Relaxed surfaces of CrLiMg4F12 (P21212)

Miller indices refer to the conventional cell with roughly a = 13.9 Å, b = 4.6 Å, c = 6.1 Å. A slab's termination, or an adsorbate's site, needn't be the most stable one. Unless it was free, the lattice is the bulk crystal's, which may come from another functional.

A (310) slab (6 Cr, 72 F, 6 Li and 24 Mg atoms, net moment 18 μB), relaxed in r2SCAN:
108
Lattice="6.0842 0 0 0 19.5542 0 0 0 23.5074" pbc="T T F"
F 0.767 0.079 7.179
F 0.608 6.557 7.224
F 3.945 6.557 7.233
F 3.804 13.053 7.182
F 3.799 19.546 7.191
F 0.764 12.983 7.295
Li 2.274 6.527 8.101
Mg 2.28 0.026 8.329
Mg 5.327 0.042 8.31
F 5.314 2.108 8.313
F 2.275 4.492 8.267
F 2.277 8.554 8.326
F 2.29 2.042 8.432
F 5.325 4.56 8.369
F 5.325 10.937 8.371
F 2.279 11.01 8.448
Mg 2.327 13.025 8.373
Mg 5.284 13.002 8.365
F 2.173 15.062 8.42
F 5.436 15.058 8.415
F 2.175 17.534 8.373
F 5.431 17.535 8.361
Cr 5.323 6.526 8.455
F 5.324 8.493 8.469
Cr 0.759 16.302 8.507
Mg 0.785 3.294 8.552
Mg 3.775 3.31 8.557
Mg 0.788 9.748 8.625
Mg 3.772 9.75 8.586
Li 3.805 16.292 8.616
F 0.749 0.044 9.733
F 3.816 0.023 9.726
F 3.814 13.008 9.734
F 0.632 6.492 9.815
F 3.94 6.495 9.825
F 0.752 12.987 9.835
F 0.762 16.339 10.37
F 0.651 3.31 10.475
F 3.913 3.312 10.477
F 3.808 9.782 10.501
F 3.801 16.284 10.454
F 0.756 9.739 10.556
Mg 0.794 0.034 11.718
Mg 3.774 0.024 11.706
F 2.287 1.306 11.731
F 5.324 1.358 11.673
F 2.158 14.343 11.713
F 5.443 14.353 11.714
Mg 2.317 16.302 11.705
Mg 5.29 16.328 11.697
F 2.279 18.257 11.723
F 5.331 18.295 11.678
Li 2.284 3.265 11.754
Cr 5.325 3.265 11.754
F 2.287 5.224 11.776
F 5.324 5.172 11.834
Mg 0.794 6.496 11.79
Mg 3.774 6.506 11.801
F 2.279 7.828 11.784
F 5.331 7.79 11.829
Mg 2.317 9.783 11.803
Mg 5.29 9.757 11.81
F 2.158 11.742 11.794
F 5.443 11.731 11.793
Cr 0.752 13.042 11.754
Li 3.805 13.042 11.754
F 0.651 3.22 13.033
F 3.913 3.218 13.03
F 0.756 16.346 12.951
F 3.808 16.302 13.006
F 0.762 9.745 13.137
F 3.801 9.8 13.053
F 0.632 0.038 13.693
F 3.94 0.035 13.683
F 0.752 13.098 13.672
F 0.749 6.486 13.775
F 3.816 6.507 13.782
F 3.814 13.076 13.773
Li 3.805 9.793 14.892
Mg 0.788 16.337 14.882
Mg 3.772 16.335 14.921
Mg 0.785 3.236 14.955
Mg 3.775 3.22 14.951
Cr 0.759 9.782 15
F 5.324 17.592 15.038
Cr 5.323 0.005 15.052
F 5.325 1.97 15.138
F 2.29 4.489 15.075
F 5.431 8.55 15.146
F 2.175 8.55 15.134
F 2.173 11.022 15.087
F 5.436 11.026 15.092
Mg 2.327 13.059 15.134
Mg 5.284 13.083 15.143
F 2.279 15.074 15.059
F 5.325 15.148 15.137
F 2.275 2.038 15.24
F 5.314 4.422 15.195
Mg 2.28 6.505 15.178
Mg 5.327 6.488 15.198
F 2.277 17.53 15.181
Li 2.274 0.003 15.407
F 0.764 13.101 16.212
F 0.767 6.452 16.329
F 3.799 6.538 16.316
F 3.804 13.031 16.326
F 0.608 19.528 16.283
F 3.945 19.527 16.274

A (310) slab with CO added as an adsorbate (1 C, 6 Cr, 72 F, 6 Li, 24 Mg and 1 O atoms, net moment 18 μB), relaxed in r2SCAN with the first 66 atoms held:
110
Lattice="6.0842 0 0 0 19.5542 0 0 0 23.5074" pbc="T T F"
F 0.767 0.079 5.929
F 3.804 13.053 5.932
F 3.799 19.546 5.941
F 0.608 6.557 5.974
F 3.945 6.557 5.983
F 0.764 12.983 6.045
Li 2.274 6.527 6.851
F 2.275 4.492 7.017
Mg 2.28 0.026 7.079
Mg 5.327 0.042 7.06
F 5.314 2.108 7.063
F 5.325 4.56 7.119
F 2.277 8.554 7.076
F 5.325 10.937 7.121
Mg 2.327 13.025 7.123
Mg 5.284 13.002 7.115
F 2.175 17.534 7.123
F 5.431 17.535 7.111
F 2.29 2.042 7.182
Cr 5.323 6.526 7.205
F 5.324 8.493 7.219
F 2.279 11.01 7.198
F 2.173 15.062 7.17
F 5.436 15.058 7.165
Mg 0.785 3.294 7.302
Mg 3.775 3.31 7.307
Mg 3.772 9.75 7.336
Cr 0.759 16.302 7.257
Mg 0.788 9.748 7.375
Li 3.805 16.292 7.366
F 0.749 0.044 8.483
F 3.816 0.023 8.476
F 3.814 13.008 8.484
F 0.632 6.492 8.565
F 3.94 6.495 8.575
F 0.752 12.987 8.585
F 0.762 16.339 9.12
F 0.651 3.31 9.225
F 3.913 3.312 9.227
F 3.801 16.284 9.204
F 0.756 9.739 9.306
F 3.808 9.782 9.251
F 5.324 1.358 10.423
Mg 5.29 16.328 10.447
F 5.331 18.295 10.428
Mg 0.794 0.034 10.468
Mg 3.774 0.024 10.456
F 2.287 1.306 10.481
Li 2.284 3.265 10.504
Cr 5.325 3.265 10.504
F 2.287 5.224 10.526
Mg 0.794 6.496 10.54
F 2.279 7.828 10.534
F 2.158 11.742 10.544
F 5.443 11.731 10.543
Cr 0.752 13.042 10.504
Li 3.805 13.042 10.504
F 2.158 14.343 10.463
F 5.443 14.353 10.464
Mg 2.317 16.302 10.455
F 2.279 18.257 10.473
F 5.324 5.172 10.584
Mg 3.774 6.506 10.551
F 5.331 7.79 10.579
Mg 2.317 9.783 10.553
Mg 5.29 9.757 10.56
F 0.757 16.345 11.705
F 0.651 3.223 11.785
F 3.915 3.224 11.787
F 3.801 9.802 11.781
F 3.808 16.296 11.762
F 0.761 9.745 11.884
F 0.631 0.036 12.443
F 3.938 0.035 12.435
F 0.753 13.124 12.426
F 0.749 6.452 12.529
F 3.816 6.48 12.533
F 3.814 13.114 12.52
Li 3.806 9.793 13.581
Mg 0.789 16.339 13.634
Mg 0.786 3.239 13.705
Mg 3.778 3.234 13.706
Mg 3.774 16.32 13.675
Cr 5.322 0.005 13.802
F 2.198 8.549 13.824
F 5.409 8.548 13.834
Cr 0.76 9.787 13.801
F 2.197 11.027 13.77
F 5.413 11.031 13.775
F 2.27 15.067 13.847
F 5.321 17.589 13.791
F 5.325 1.973 13.888
F 2.285 4.497 13.867
Mg 2.281 6.521 13.919
Mg 5.327 6.505 13.937
Mg 2.327 13.047 13.87
Mg 5.286 13.068 13.878
F 5.333 15.141 13.916
F 2.283 17.526 13.93
F 2.28 2.043 13.983
F 5.322 4.429 13.975
Li 2.278 0.005 14.143
F 0.764 13.02 14.972
F 0.612 19.529 15.029
F 3.946 19.53 15.026
F 0.766 6.541 15.087
F 3.8 6.564 15.069
F 3.805 13.001 15.073
C 0.762 9.844 15.912
O 0.762 9.876 17.029

A (310) slab with CO added as an adsorbate (1 C, 6 Cr, 72 F, 6 Li, 24 Mg and 1 O atoms, net moment 18 μB), relaxed in r2SCAN with the first 66 atoms held:
110
Lattice="6.0842 0 0 0 19.5542 0 0 0 23.5074" pbc="T T F"
F 0.767 0.079 5.929
F 3.804 13.053 5.932
F 3.799 19.546 5.941
F 0.608 6.557 5.974
F 3.945 6.557 5.983
F 0.764 12.983 6.045
Li 2.274 6.527 6.851
F 2.275 4.492 7.017
Mg 2.28 0.026 7.079
Mg 5.327 0.042 7.06
F 5.314 2.108 7.063
F 5.325 4.56 7.119
F 2.277 8.554 7.076
F 5.325 10.937 7.121
Mg 2.327 13.025 7.123
Mg 5.284 13.002 7.115
F 2.175 17.534 7.123
F 5.431 17.535 7.111
F 2.29 2.042 7.182
Cr 5.323 6.526 7.205
F 5.324 8.493 7.219
F 2.279 11.01 7.198
F 2.173 15.062 7.17
F 5.436 15.058 7.165
Mg 0.785 3.294 7.302
Mg 3.775 3.31 7.307
Mg 3.772 9.75 7.336
Cr 0.759 16.302 7.257
Mg 0.788 9.748 7.375
Li 3.805 16.292 7.366
F 0.749 0.044 8.483
F 3.816 0.023 8.476
F 3.814 13.008 8.484
F 0.632 6.492 8.565
F 3.94 6.495 8.575
F 0.752 12.987 8.585
F 0.762 16.339 9.12
F 0.651 3.31 9.225
F 3.913 3.312 9.227
F 3.801 16.284 9.204
F 0.756 9.739 9.306
F 3.808 9.782 9.251
F 5.324 1.358 10.423
Mg 5.29 16.328 10.447
F 5.331 18.295 10.428
Mg 0.794 0.034 10.468
Mg 3.774 0.024 10.456
F 2.287 1.306 10.481
Li 2.284 3.265 10.504
Cr 5.325 3.265 10.504
F 2.287 5.224 10.526
Mg 0.794 6.496 10.54
F 2.279 7.828 10.534
F 2.158 11.742 10.544
F 5.443 11.731 10.543
Cr 0.752 13.042 10.504
Li 3.805 13.042 10.504
F 2.158 14.343 10.463
F 5.443 14.353 10.464
Mg 2.317 16.302 10.455
F 2.279 18.257 10.473
F 5.324 5.172 10.584
Mg 3.774 6.506 10.551
F 5.331 7.79 10.579
Mg 2.317 9.783 10.553
Mg 5.29 9.757 10.56
F 0.757 16.345 11.704
F 0.651 3.222 11.785
F 3.915 3.222 11.785
F 3.801 9.804 11.786
F 3.808 16.299 11.759
F 0.761 9.749 11.889
F 0.631 0.037 12.443
F 3.939 0.034 12.434
F 0.752 13.114 12.424
F 0.749 6.457 12.527
F 3.817 6.483 12.532
F 3.814 13.099 12.522
Li 3.806 9.794 13.598
Mg 0.789 16.334 13.633
Mg 0.786 3.237 13.706
Mg 3.777 3.228 13.704
Mg 3.773 16.324 13.673
Cr 5.323 0.004 13.802
F 2.191 8.545 13.828
F 5.415 8.544 13.839
Cr 0.76 9.78 13.778
F 2.187 11.024 13.793
F 5.423 11.028 13.798
F 2.275 15.068 13.833
F 5.323 17.589 13.791
F 5.325 1.971 13.888
F 2.287 4.493 13.857
Mg 2.281 6.515 13.92
Mg 5.327 6.5 13.938
Mg 2.327 13.048 13.876
Mg 5.285 13.069 13.884
F 5.329 15.143 13.906
F 2.281 17.526 13.931
F 2.279 2.041 13.985
F 5.319 4.426 13.968
Li 2.277 0.002 14.147
F 0.764 13.059 14.97
F 0.611 19.528 15.031
F 3.946 19.529 15.026
F 0.766 6.511 15.085
F 3.8 6.561 15.069
F 3.805 13.007 15.076
O 0.767 9.797 15.907
C 0.775 9.777 17.04
